Relaxed structures from a DFT study of the gas-phase reaction Mo(cyclo[CH2CHCHCHCHCHCH])(CO)2 + cyclo[NHSiH2NHSiH2] → MoH(cyclo[CH2CHCHCHCHCHCH])(cyclo[NSiH2NHSiH2])(CO)2; second reactant: a molecular model of a silazane ring of two Si, surface modeled: silicon nitride

They can include metastable forms and fragments. Learned potentials proposed many of the starting structures.

A free molecule (9 C, 14 H, 1 Mo, 2 N, 2 O and 2 Si atoms, singlet), relaxed in ωB97X-D3(BJ):
30
pbc="F F F"
Mo -0.256 0.939 0.321
C -2.116 0.982 1.652
H -2.352 1.754 2.387
C -2.507 1.28 0.315
H -3.001 2.244 0.18
C -2.276 0.531 -0.881
H -2.503 1.071 -1.806
C -1.548 -0.631 -0.991
H -1.249 -0.918 -2.001
C -1.366 -1.681 0.085
H -2.322 -2.199 0.284
H -0.662 -2.431 -0.298
C -0.784 -1.116 1.364
H -0.032 -1.734 1.86
C -1.344 -0.111 2.134
H -0.984 0 3.162
C 0.298 2.26 -1.105
O 0.601 3.054 -1.866
C 1.221 1.578 1.532
O 2.06 1.982 2.191
H -0.457 2.544 0.812
N 1.312 -0.247 -0.487
Si 2.439 -1.357 0.173
H 3.332 -0.824 1.246
H 1.866 -2.622 0.735
N 3.157 -1.541 -1.396
H 3.853 -2.147 -1.787
Si 1.991 -0.435 -2.052
H 1.077 -1.019 -3.086
H 2.556 0.797 -2.677

The reactants' complex (9 C, 14 H, 1 Mo, 2 N, 2 O and 2 Si atoms, singlet), relaxed in ωB97X-D3(BJ):
30
pbc="F F F"
Mo 0.149 -0.334 -0.974
C -0.877 -1.725 0.559
H -1.944 -1.749 0.793
C -0.476 -2.537 -0.53
H -1.27 -3.109 -1.014
C 0.818 -2.605 -1.154
H 0.818 -3.091 -2.135
C 1.983 -1.97 -0.774
H 2.815 -2.011 -1.481
C 2.271 -1.509 0.639
H 2.292 -2.363 1.34
H 3.265 -1.045 0.665
C 1.24 -0.474 1.047
H 1.605 0.439 1.522
C -0.114 -0.755 1.273
H -0.688 -0.08 1.911
C 1.348 1.214 -1.188
O 2.071 2.111 -1.251
C -0.036 -0.311 -2.979
O -0.153 -0.258 -4.117
N -2.46 1.687 0.73
H -3.345 1.23 0.624
Si -1.745 2.653 1.962
H -1.667 1.993 3.301
H -2.339 4 2.199
N -0.296 2.62 1.03
H 0.485 3.25 1.002
Si -1.054 1.763 -0.317
H -1.446 0.272 -1.214
H -1.25 2.692 -1.466
